Relaxed structures: Fm-3m HfO2(110) on C2/c BiVO4(010)

3 cells of HfO2(110) on 2 of BiVO4(010), with [001] along [001]; the film is strained by +1.4% and −4.2% in the plane and +2.6% along its normal. The learned potential PET-MAD placed the film on the substrate, for up to three pairs of terminations. DFT then relaxed up to 6 Å on each side of the interface, with the rest of the substrate held and the rest of the film rigid, and the same atoms of each slab alone.

The interface (16 Bi, 33 Hf, 130 O and 16 V atoms), relaxed in r2SCAN+rVV10:
195
Lattice="5.1104 0 0 0.0033 10.2354 0 0 0 56" pbc="T T F"
O 2.017 1.145 6.651
O 0.517 3.979 6.656
O 2.018 6.263 6.651
O 0.519 9.097 6.656
V 1.276 0.001 7.593
Bi 3.841 2.563 7.627
V 1.277 5.119 7.593
Bi 3.843 7.68 7.627
O 5.075 0.831 8.499
O 2.606 4.291 8.479
O 5.077 5.949 8.499
O 2.608 9.409 8.479
O 2.585 1.801 9.439
O 5.09 3.321 9.432
O 2.587 6.919 9.439
O 5.092 8.439 9.432
Bi 3.835 -0.001 10.336
V 1.279 2.558 10.334
Bi 3.837 5.117 10.336
V 1.281 7.675 10.334
O 0.594 1.327 11.28
O 1.96 3.794 11.274
O 0.595 6.445 11.28
O 1.961 8.912 11.274
O 3.12 1.288 12.382
O 4.547 3.829 12.382
O 3.122 6.406 12.382
O 4.548 8.947 12.382
Bi 1.278 0 13.299
V 3.834 2.559 13.304
Bi 1.279 5.118 13.299
V 3.835 7.677 13.304
O 0 1.835 14.22
O 2.557 3.282 14.22
O 0.002 6.953 14.22
O 2.558 8.4 14.22
O 2.556 0.724 15.258
O 0.001 4.394 15.258
O 2.557 5.841 15.258
O 0.003 9.512 15.258
V 3.833 0 16.174
Bi 1.278 2.559 16.179
V 3.834 5.118 16.174
Bi 1.28 7.677 16.179
O 4.546 1.271 17.096
O 3.121 3.847 17.096
O 4.548 6.388 17.096
O 3.123 8.965 17.096
O 1.991 1.271 18.164
O 0.566 3.847 18.164
O 1.992 6.388 18.164
O 0.568 8.965 18.164
V 1.278 0 19.086
Bi 3.834 2.559 19.081
V 1.279 5.118 19.086
Bi 3.835 7.677 19.081
O 0.001 0.724 20.002
O 2.556 4.394 20.002
O 0.002 5.841 20.002
O 2.558 9.512 20.002
O 2.555 1.835 21.041
O 0.001 3.282 21.041
O 2.557 6.953 21.041
O 0.003 8.4 21.041
Bi 3.833 0 21.962
V 1.278 2.559 21.957
Bi 3.834 5.118 21.962
V 1.28 7.676 21.957
O 0.565 1.288 22.878
O 1.992 3.83 22.878
O 0.567 6.406 22.878
O 1.993 8.947 22.878
O 3.107 6.425 23.944
O 4.586 8.908 23.902
O 3.153 1.244 23.997
O 4.488 3.745 24.081
Bi 1.291 10.126 24.835
Bi 1.292 5.19 24.947
V 3.852 7.674 24.858
V 3.755 2.516 24.968
O 2.422 3.259 25.807
O 5.078 6.922 25.781
O 2.626 8.495 25.758
O 4.996 1.803 26.011
O 2.461 0.897 26.714
O 2.616 5.701 26.777
O 0.042 9.361 26.807
O 0.167 4.472 26.882
V 3.758 0.009 27.505
Bi 1.192 2.546 27.639
V 3.911 5.199 27.727
Bi 1.067 7.913 28.12
O 2.905 9.246 28.485
O 4.549 0.997 28.629
O 3.528 3.882 28.731
O 4.305 6.61 28.653
O 0.237 8.726 29.9
O 2.929 1.89 30.614
O 0.335 2.097 30.711
O 0.315 5.337 30.73
O 2.906 5.518 30.702
Hf 4.247 0.3 30.76
Hf 4.067 3.704 30.894
Hf 4.213 7.087 30.868
O 3.041 8.811 30.965
O 0.482 0.075 32.345
Hf 1.636 1.97 32.273
Hf 1.614 5.417 32.302
O 0.472 7.311 32.427
O 2.782 3.686 32.489
O 0.233 3.702 32.607
O 3.087 0.436 32.674
O 3.057 6.981 32.727
Hf 2.048 8.828 32.766
O 0.947 1.892 34.329
O 0.944 5.492 34.358
O 3.374 8.829 34.404
Hf 4.546 0.345 34.453
Hf 4.599 3.701 34.548
Hf 4.55 7.064 34.46
O 0.846 8.834 34.485
O 3.49 2.042 34.578
O 3.494 5.359 34.573
O 0.678 0.292 36.279
O 3.285 0.291 36.279
Hf 1.982 1.998 36.279
O 0.679 3.704 36.279
O 3.287 3.703 36.279
Hf 1.983 5.41 36.279
O 0.68 7.116 36.279
O 3.288 7.115 36.279
Hf 1.984 8.821 36.279
Hf 4.537 0.292 38.106
O 0.731 1.997 38.106
O 3.234 1.998 38.106
Hf 4.538 3.704 38.106
O 0.732 5.409 38.106
O 3.235 5.41 38.106
Hf 4.539 7.115 38.106
O 0.733 8.821 38.106
O 3.236 8.822 38.106
O 0.678 0.292 39.933
O 3.285 0.291 39.933
Hf 1.982 1.998 39.933
O 0.679 3.704 39.933
O 3.287 3.703 39.933
Hf 1.983 5.41 39.933
O 0.68 7.116 39.933
O 3.288 7.115 39.933
Hf 1.984 8.821 39.933
Hf 4.537 0.292 41.76
O 0.731 1.997 41.76
O 3.234 1.998 41.76
Hf 4.538 3.704 41.76
O 0.732 5.409 41.76
O 3.235 5.41 41.76
Hf 4.539 7.115 41.76
O 0.733 8.821 41.76
O 3.236 8.822 41.76
O 0.678 0.292 43.587
O 3.285 0.291 43.587
Hf 1.982 1.998 43.587
O 0.679 3.704 43.587
O 3.287 3.703 43.587
Hf 1.983 5.41 43.587
O 0.68 7.116 43.587
O 3.288 7.115 43.587
Hf 1.984 8.821 43.587
Hf 4.551 0.293 45.274
Hf 4.553 3.705 45.274
Hf 4.554 7.116 45.274
O 3.443 1.999 45.356
O 3.444 5.41 45.356
O 3.445 8.822 45.356
O 0.901 1.998 45.518
O 0.902 5.409 45.518
O 0.903 8.821 45.518
O 5.036 0.291 47.317
O 5.037 3.703 47.317
O 5.038 7.115 47.317
O 2.46 0.29 47.437
O 2.461 3.702 47.437
O 2.462 7.114 47.437
Hf 1.31 1.996 47.672
Hf 1.311 5.408 47.672
Hf 1.313 8.82 47.672
Hf 3.816 0.291 48.944
Hf 3.817 3.703 48.944
Hf 3.818 7.115 48.944
O 5.107 1.997 49.243
O 5.108 5.409 49.243
O 5.109 8.821 49.243
O 2.651 1.997 49.34
O 2.652 5.409 49.34
O 2.653 8.82 49.34

The strained slab of Fm-3m HfO2(110) alone (33 Hf and 66 O atoms), relaxed in r2SCAN+rVV10:
99
Lattice="5.1104 0 0 0.0033 10.2354 0 0 0 32" pbc="T T F"
O 2.66 1.989 6.611
O 2.661 5.401 6.611
O 2.662 8.813 6.611
O 0.011 1.989 6.699
O 0.013 5.401 6.699
O 0.014 8.813 6.699
Hf 3.831 0.283 6.996
Hf 3.832 3.695 6.996
Hf 3.833 7.107 6.996
Hf 1.334 1.989 8.267
Hf 1.335 5.401 8.267
Hf 1.336 8.813 8.267
O 2.491 0.283 8.514
O 2.492 3.695 8.514
O 2.493 7.107 8.514
O 5.065 0.284 8.614
O 5.066 3.695 8.614
O 5.067 7.107 8.614
O 0.915 1.989 10.426
O 0.917 5.401 10.426
O 0.917 8.813 10.426
Hf 4.56 0.283 10.648
O 3.454 1.99 10.575
Hf 4.561 3.695 10.648
O 3.454 5.401 10.575
Hf 4.562 7.107 10.648
O 3.456 8.813 10.575
O 0.682 0.284 12.347
O 3.29 0.283 12.347
Hf 1.986 1.99 12.347
O 0.683 3.696 12.347
O 3.291 3.695 12.347
Hf 1.987 5.401 12.347
O 0.685 7.108 12.347
O 3.292 7.107 12.347
Hf 1.989 8.813 12.347
Hf 4.541 0.284 14.174
O 0.735 1.989 14.174
O 3.238 1.99 14.174
Hf 4.542 3.696 14.174
O 0.736 5.401 14.174
O 3.239 5.402 14.174
Hf 4.543 7.107 14.174
O 0.738 8.813 14.174
O 3.24 8.813 14.174
O 0.682 0.284 16.001
O 3.29 0.283 16.001
Hf 1.986 1.99 16.001
O 0.683 3.696 16.001
O 3.291 3.695 16.001
Hf 1.987 5.401 16.001
O 0.685 7.108 16.001
O 3.292 7.107 16.001
Hf 1.989 8.813 16.001
Hf 4.541 0.284 17.828
O 0.735 1.989 17.828
O 3.238 1.99 17.828
Hf 4.542 3.696 17.828
O 0.736 5.401 17.828
O 3.239 5.402 17.828
Hf 4.543 7.107 17.828
O 0.738 8.813 17.828
O 3.24 8.813 17.828
O 0.682 0.284 19.655
O 3.29 0.283 19.655
Hf 1.986 1.99 19.655
O 0.683 3.696 19.655
O 3.291 3.695 19.655
Hf 1.987 5.401 19.655
O 0.685 7.108 19.655
O 3.292 7.107 19.655
Hf 1.989 8.813 19.655
Hf 4.556 0.285 21.342
Hf 4.557 3.696 21.342
Hf 4.558 7.108 21.342
O 3.447 1.99 21.424
O 3.449 5.402 21.424
O 3.45 8.814 21.424
O 0.905 1.989 21.586
O 0.907 5.401 21.586
O 0.908 8.813 21.586
O 5.04 0.283 23.385
O 5.041 3.695 23.385
O 5.042 7.107 23.385
O 2.464 0.282 23.505
O 2.465 3.694 23.505
O 2.466 7.106 23.505
Hf 1.315 1.988 23.74
Hf 1.316 5.4 23.74
Hf 1.317 8.812 23.74
Hf 3.82 0.283 25.012
Hf 3.821 3.695 25.012
Hf 3.822 7.107 25.012
O 0.001 1.989 25.311
O 0.002 5.401 25.311
O 0.003 8.813 25.311
O 2.655 1.989 25.408
O 2.656 5.401 25.408
O 2.658 8.812 25.408

The interface (16 Bi, 33 Hf, 130 O and 16 V atoms), relaxed in r2SCAN+rVV10:
195
Lattice="5.1104 0 0 0.0033 10.2354 0 0 0 56" pbc="T T F"
O 2.406 1.825 6.586
O 0.123 3.327 6.615
O 2.408 6.943 6.586
O 0.125 8.445 6.615
V 1.275 2.559 7.541
V 1.276 7.677 7.541
Bi 3.843 5.098 7.572
Bi 3.845 10.215 7.572
O 0.452 1.229 8.427
O 2.111 3.873 8.439
O 0.453 6.346 8.427
O 2.112 8.99 8.439
O 3.075 1.259 9.384
O 4.592 3.86 9.385
O 3.077 6.377 9.384
O 4.594 8.977 9.385
Bi 1.28 0.001 10.287
V 3.83 2.558 10.284
Bi 1.282 5.119 10.287
V 3.832 7.675 10.284
O 5.068 1.871 11.224
O 2.597 3.245 11.229
O 5.07 6.989 11.224
O 2.599 8.363 11.229
O 2.556 0.724 12.316
O 0.001 4.394 12.316
O 2.557 5.841 12.316
O 0.003 9.512 12.316
V 3.833 0 13.231
Bi 1.278 2.559 13.236
V 3.834 5.118 13.231
Bi 1.28 7.677 13.236
O 4.546 1.271 14.153
O 3.121 3.847 14.153
O 4.548 6.388 14.153
O 3.123 8.965 14.153
O 1.991 1.271 15.221
O 0.566 3.847 15.221
O 1.992 6.388 15.221
O 0.568 8.965 15.221
V 1.278 0 16.143
Bi 3.834 2.559 16.138
V 1.279 5.118 16.143
Bi 3.835 7.677 16.138
O 0.001 0.724 17.059
O 2.556 4.394 17.059
O 0.002 5.841 17.059
O 2.558 9.512 17.059
O 2.555 1.835 18.098
O 0.001 3.282 18.098
O 2.557 6.953 18.098
O 0.003 8.4 18.098
Bi 3.833 0 19.019
V 1.278 2.559 19.014
Bi 3.834 5.118 19.019
V 1.28 7.676 19.014
O 0.565 1.288 19.936
O 1.992 3.83 19.936
O 0.567 6.406 19.936
O 1.993 8.947 19.936
O 3.12 1.288 21.003
O 4.547 3.829 21.003
O 3.122 6.406 21.003
O 4.548 8.947 21.003
Bi 1.278 0 21.92
V 3.834 2.559 21.925
Bi 1.279 5.118 21.92
V 3.835 7.677 21.925
O 0 1.835 22.841
O 2.557 3.282 22.841
O 0.002 6.953 22.841
O 2.558 8.4 22.841
O 2.51 0.591 23.863
O 5.088 4.321 23.925
O 2.492 5.943 23.867
O 5.073 9.591 23.895
Bi 1.313 7.676 24.688
V 3.799 0.036 24.829
V 3.85 5.2 24.757
Bi 1.141 2.485 24.921
O 4.373 1.436 25.59
O 4.592 6.441 25.617
O 3.311 8.862 25.81
O 3.065 4.191 25.859
O 1.653 0.533 26.526
O 0.803 3.798 26.755
O 1.884 6.667 26.822
V 1.93 5.043 27.381
Bi 3.723 7.957 27.758
O 4.675 9.984 28.007
V 1.191 0.211 28.068
O 3.408 5.068 28.238
O 2.029 8.952 28.674
Bi 4.633 3.308 28.783
O 1.5 1.741 28.872
O 0.969 5.021 28.886
O 3.079 6.963 30.534
O 3.005 3.519 30.573
O 3.101 0.154 30.744
O 0.577 7.014 30.728
O 0.578 0.086 30.764
O 0.433 3.453 30.783
Hf 1.846 5.319 30.844
Hf 1.914 8.671 30.934
Hf 1.875 1.768 30.983
Hf 4.429 6.953 32.319
Hf 4.413 0.112 32.374
Hf 4.326 3.546 32.486
O 3.254 5.272 32.454
O 3.266 8.616 32.524
O 3.244 1.844 32.588
O 0.722 5.225 32.583
O 0.713 8.657 32.646
O 0.681 1.822 32.659
O 5 6.924 34.429
O 2.479 0.114 34.533
O 5.004 0.126 34.469
O 2.5 3.549 34.491
O 5.019 3.552 34.463
O 2.477 6.946 34.549
Hf 1.401 1.817 34.605
Hf 1.386 5.26 34.597
Hf 1.38 8.649 34.609
Hf 3.979 0.124 36.337
O 0.173 1.829 36.337
O 2.676 1.83 36.337
Hf 3.98 3.535 36.337
O 0.174 5.241 36.337
O 2.677 5.242 36.337
Hf 3.981 6.947 36.337
O 0.176 8.653 36.337
O 2.678 8.654 36.337
O 0.12 0.124 38.164
O 2.728 0.123 38.164
Hf 1.424 1.83 38.164
O 0.122 3.536 38.164
O 2.729 3.535 38.164
Hf 1.425 5.241 38.164
O 0.123 6.948 38.164
O 2.73 6.947 38.164
Hf 1.427 8.653 38.164
Hf 3.979 0.124 39.991
O 0.173 1.829 39.991
O 2.676 1.83 39.991
Hf 3.98 3.535 39.991
O 0.174 5.241 39.991
O 2.677 5.242 39.991
Hf 3.981 6.947 39.991
O 0.176 8.653 39.991
O 2.678 8.654 39.991
O 0.12 0.124 41.818
O 2.728 0.123 41.818
Hf 1.424 1.83 41.818
O 0.122 3.536 41.818
O 2.729 3.535 41.818
Hf 1.425 5.241 41.818
O 0.123 6.948 41.818
O 2.73 6.947 41.818
Hf 1.427 8.653 41.818
Hf 3.979 0.124 43.645
O 0.173 1.829 43.645
O 2.676 1.83 43.645
Hf 3.98 3.535 43.645
O 0.174 5.241 43.645
O 2.677 5.242 43.645
Hf 3.981 6.947 43.645
O 0.176 8.653 43.645
O 2.678 8.654 43.645
Hf 1.439 1.831 45.332
Hf 1.44 5.243 45.332
Hf 1.442 8.654 45.332
O 0.33 0.125 45.414
O 0.331 3.537 45.414
O 0.332 6.948 45.414
O 2.898 0.124 45.576
O 2.899 3.535 45.576
O 2.9 6.947 45.576
O 1.923 1.829 47.375
O 1.925 5.241 47.375
O 1.926 8.653 47.375
O 4.458 1.828 47.495
O 4.459 5.24 47.495
O 4.46 8.652 47.495
Hf 3.307 0.122 47.73
Hf 3.309 3.534 47.73
Hf 3.31 6.946 47.73
Hf 0.704 1.829 49.002
Hf 0.705 5.241 49.002
Hf 0.706 8.653 49.002
O 1.994 0.123 49.3
O 1.995 3.535 49.3
O 1.996 6.947 49.3
O 4.648 0.123 49.398
O 4.649 3.535 49.398
O 4.65 6.947 49.398
